Relaxed structures: Cmcm NbB(010) on R-3m Bi4Te3(01-15)

7 cells of NbB(010) on 1 of Bi4Te3(01-15), with [101] along [2-1-10]; the film is strained by −0.4% and −4.3% in the plane and +1.4% along its normal. The learned potential PET-MAD placed the film on the substrate, for up to three pairs of terminations. DFT then relaxed up to 6 Å on each side of the interface, with the rest of the substrate held and the rest of the film rigid, and the same atoms of each slab alone.

The interface (42 B, 28 Bi, 42 Nb and 21 Te atoms), relaxed in r2SCAN+rVV10:
133
Lattice="4.4539 0 0 -2.2269 15.6091 0 0 0 50.4" pbc="T T F"
Bi 2.221 3.151 6.904
Bi 2.229 14.843 7.163
Te 0 10.001 7.62
Te 2.226 5.825 7.945
Te -0.005 2.026 8.598
Bi 0.002 13.611 8.831
Bi 2.23 9.139 9.355
Bi -0.002 4.95 10.089
Bi 2.225 0.429 10.713
Te 2.228 11.59 11.175
Te 0 7.657 11.596
Te 2.227 3.761 11.904
Bi 2.227 14.987 12.474
Bi 0 10.554 13.067
Bi 2.227 6.367 13.548
Bi 0 1.934 14.141
Te 0 13.16 14.711
Te 2.227 9.255 15.065
Te 0 5.35 15.419
Bi 2.227 0.966 15.989
Bi 2.227 12.143 16.581
Bi 0 7.955 17.063
Bi 2.227 3.523 17.656
Te 2.227 14.748 18.226
Te 0 10.843 18.58
Te 2.227 6.938 18.934
Bi 0 2.555 19.504
Bi 0 13.732 20.096
Bi 2.227 9.544 20.578
Bi 0 5.111 21.17
Te 2.227 0.728 21.741
Te 2.227 12.432 22.095
Te 0 8.527 22.448
Bi 2.227 4.144 23.019
Bi 2.227 15.32 23.611
Bi 0 11.132 24.093
Bi 2.227 6.7 24.685
Te -0.011 2.312 25.216
Te 0.052 13.981 25.671
Te 2.219 10.165 26.034
Bi 0.006 6.239 26.692
Bi 2.213 1.576 27.132
Bi 2.091 12.646 27.64
Te 2.176 4.31 28.012
Bi 0.028 11.251 29.836
Bi 2.209 8.58 29.935
Te -0.023 14.711 30.022
Bi -0.04 6.053 30.129
Te -0.05 2.085 30.203
Nb 2.18 1.84 32.125
Nb -0.024 8.574 32.139
Nb 2.202 10.805 32.113
Nb 2.204 15.312 32.056
Nb -0.036 4.083 32.226
Nb 2.195 6.332 32.164
Nb -0.028 13.01 32.183
B 2.19 4.092 32.998
B -0.029 6.347 33.046
B 2.201 8.567 33.041
B -0.026 10.784 33.014
B 2.2 13.026 32.986
B -0.028 15.275 33.044
B -0.036 1.855 33.091
B -1.144 9.681 33.946
B 1.095 11.899 33.949
B -1.153 14.155 33.932
B 3.31 0.754 33.967
B 1.096 2.976 33.975
B 3.304 5.223 33.97
B 1.085 7.456 33.963
Nb 1.088 14.138 34.749
Nb 1.084 0.754 34.783
Nb 3.309 2.988 34.776
Nb 1.083 5.218 34.77
Nb 3.312 7.455 34.774
Nb 1.088 9.68 34.767
Nb -1.14 11.917 34.757
Nb 3.313 0.758 36.629
Nb 1.086 2.989 36.627
Nb 3.312 5.222 36.625
Nb 1.085 7.453 36.628
Nb -1.139 9.68 36.626
Nb 1.086 11.912 36.618
Nb -1.14 14.138 36.621
B 1.086 0.761 37.399
B 3.313 2.99 37.399
B 1.086 5.22 37.399
B 3.313 7.45 37.399
B 1.086 9.68 37.399
B -1.141 11.91 37.399
B 1.086 14.14 37.399
B 2.2 1.877 38.414
B -0.027 4.107 38.414
B 2.2 6.337 38.414
B -0.027 8.566 38.414
B 2.2 10.796 38.414
B -0.027 13.026 38.414
B 2.2 15.256 38.414
Nb -0.027 1.876 39.196
Nb 2.2 4.106 39.196
Nb -0.027 6.336 39.196
Nb 2.2 8.566 39.196
Nb -0.027 10.796 39.196
Nb 2.2 13.026 39.196
Nb -0.027 15.255 39.196
Nb 2.2 1.873 41.025
Nb -0.027 4.103 41.025
Nb 2.2 6.333 41.025
Nb -0.027 8.563 41.025
Nb 2.2 10.793 41.025
Nb -0.027 13.023 41.025
Nb 2.2 15.252 41.025
B -0.027 1.873 41.809
B 2.2 4.103 41.809
B -0.027 6.333 41.809
B 2.2 8.563 41.809
B -0.027 10.793 41.809
B 2.2 13.023 41.809
B -0.027 15.253 41.809
B 3.312 0.755 42.786
B 1.085 2.985 42.786
B 3.312 5.215 42.786
B 1.085 7.445 42.786
B -1.142 9.675 42.786
B 1.085 11.905 42.786
B -1.142 14.135 42.786
Nb 1.084 0.757 43.564
Nb 3.311 2.987 43.564
Nb 1.084 5.217 43.564
Nb 3.311 7.447 43.564
Nb 1.084 9.677 43.564
Nb -1.143 11.906 43.564
Nb 1.084 14.136 43.564

The slab of R-3m Bi4Te3(01-15) alone (28 Bi and 21 Te atoms), relaxed in r2SCAN+rVV10:
49
Lattice="4.4539 0 0 -2.2269 15.6091 0 0 0 38.4" pbc="T T F"
Bi 2.221 3.151 7.525
Bi 2.229 14.843 7.784
Te 0 10.001 8.242
Te 2.226 5.825 8.567
Te -0.005 2.026 9.22
Bi 0.002 13.611 9.453
Bi 2.23 9.139 9.976
Bi -0.002 4.95 10.71
Bi 2.225 0.429 11.334
Te 2.228 11.59 11.796
Te 0 7.657 12.218
Te 2.227 3.761 12.525
Bi 2.227 14.987 13.096
Bi 0 10.554 13.688
Bi 2.227 6.367 14.17
Bi 0 1.934 14.762
Te 0 13.16 15.332
Te 2.227 9.255 15.686
Te 0 5.35 16.04
Bi 2.227 0.966 16.61
Bi 2.227 12.143 17.203
Bi 0 7.955 17.685
Bi 2.227 3.523 18.277
Te 2.227 14.748 18.847
Te 0 10.843 19.201
Te 2.227 6.938 19.555
Bi 0 2.555 20.125
Bi 0 13.732 20.718
Bi 2.227 9.544 21.2
Bi 0 5.111 21.792
Te 2.227 0.728 22.362
Te 2.227 12.432 22.716
Te 0 8.527 23.07
Bi 2.227 4.144 23.64
Bi 2.227 15.32 24.233
Bi 0 11.132 24.714
Bi 2.227 6.7 25.307
Te 0 2.292 25.912
Te -0.001 13.995 26.186
Te 2.227 10.103 26.602
Bi 0 5.638 27.075
Bi 2.227 1.141 27.74
Bi 2.225 12.542 28.379
Bi -0.001 8.031 29.019
Te 2.225 4.015 29.141
Te 0 0.345 29.911
Te -0.002 11.668 30.122
Bi 2.226 6.829 30.687
Bi -0.002 3.002 30.903

The strained slab of Cmcm NbB(010) alone (42 B and 42 Nb atoms), relaxed in r2SCAN+rVV10:
84
Lattice="4.4539 0 0 -2.2269 15.6091 0 0 0 25.6" pbc="T T F"
Nb 2.219 1.886 7.09
Nb -0.007 4.116 7.09
Nb 2.219 6.345 7.09
Nb -0.008 8.576 7.09
Nb 2.22 10.805 7.09
Nb -0.008 13.036 7.09
Nb 2.22 15.265 7.09
B -0.007 1.886 7.895
B 2.219 4.116 7.895
B -0.008 6.346 7.895
B 2.22 8.575 7.895
B -0.008 10.805 7.895
B 2.22 13.035 7.895
B -0.008 15.265 7.895
B 3.333 0.771 8.828
B 1.106 3.001 8.828
B 3.333 5.231 8.828
B 1.106 7.46 8.828
B -1.121 9.69 8.828
B 1.106 11.92 8.828
B -1.121 14.15 8.828
Nb 1.106 0.771 9.651
Nb 3.333 3.001 9.651
Nb 1.106 5.231 9.651
Nb 3.333 7.46 9.651
Nb 1.106 9.69 9.651
Nb -1.121 11.92 9.651
Nb 1.106 14.15 9.651
Nb 3.333 0.771 11.527
Nb 1.106 3.001 11.527
Nb 3.333 5.231 11.527
Nb 1.106 7.461 11.527
Nb -1.121 9.691 11.527
Nb 1.106 11.92 11.527
Nb -1.121 14.15 11.527
B 1.106 0.771 12.294
B 3.333 3 12.294
B 1.106 5.23 12.294
B 3.333 7.46 12.294
B 1.106 9.69 12.294
B -1.121 11.92 12.294
B 1.106 14.15 12.294
B 2.22 1.887 13.309
B -0.007 4.117 13.309
B 2.22 6.347 13.309
B -0.007 8.576 13.309
B 2.22 10.806 13.309
B -0.007 13.036 13.309
B 2.22 15.266 13.309
Nb -0.007 1.886 14.091
Nb 2.22 4.116 14.091
Nb -0.007 6.346 14.091
Nb 2.22 8.576 14.091
Nb -0.007 10.806 14.091
Nb 2.22 13.036 14.091
Nb -0.007 15.265 14.091
Nb 2.22 1.883 15.92
Nb -0.007 4.113 15.92
Nb 2.22 6.343 15.92
Nb -0.007 8.573 15.92
Nb 2.22 10.803 15.92
Nb -0.007 13.033 15.92
Nb 2.22 15.262 15.92
B -0.007 1.883 16.704
B 2.22 4.113 16.704
B -0.007 6.343 16.704
B 2.22 8.573 16.704
B -0.007 10.803 16.704
B 2.22 13.033 16.704
B -0.007 15.263 16.704
B 3.332 0.765 17.68
B 1.105 2.995 17.68
B 3.332 5.225 17.68
B 1.105 7.455 17.68
B -1.122 9.685 17.68
B 1.105 11.915 17.68
B -1.122 14.145 17.68
Nb 1.104 0.767 18.459
Nb 3.331 2.997 18.459
Nb 1.104 5.227 18.459
Nb 3.331 7.457 18.459
Nb 1.104 9.687 18.459
Nb -1.123 11.916 18.459
Nb 1.104 14.146 18.459
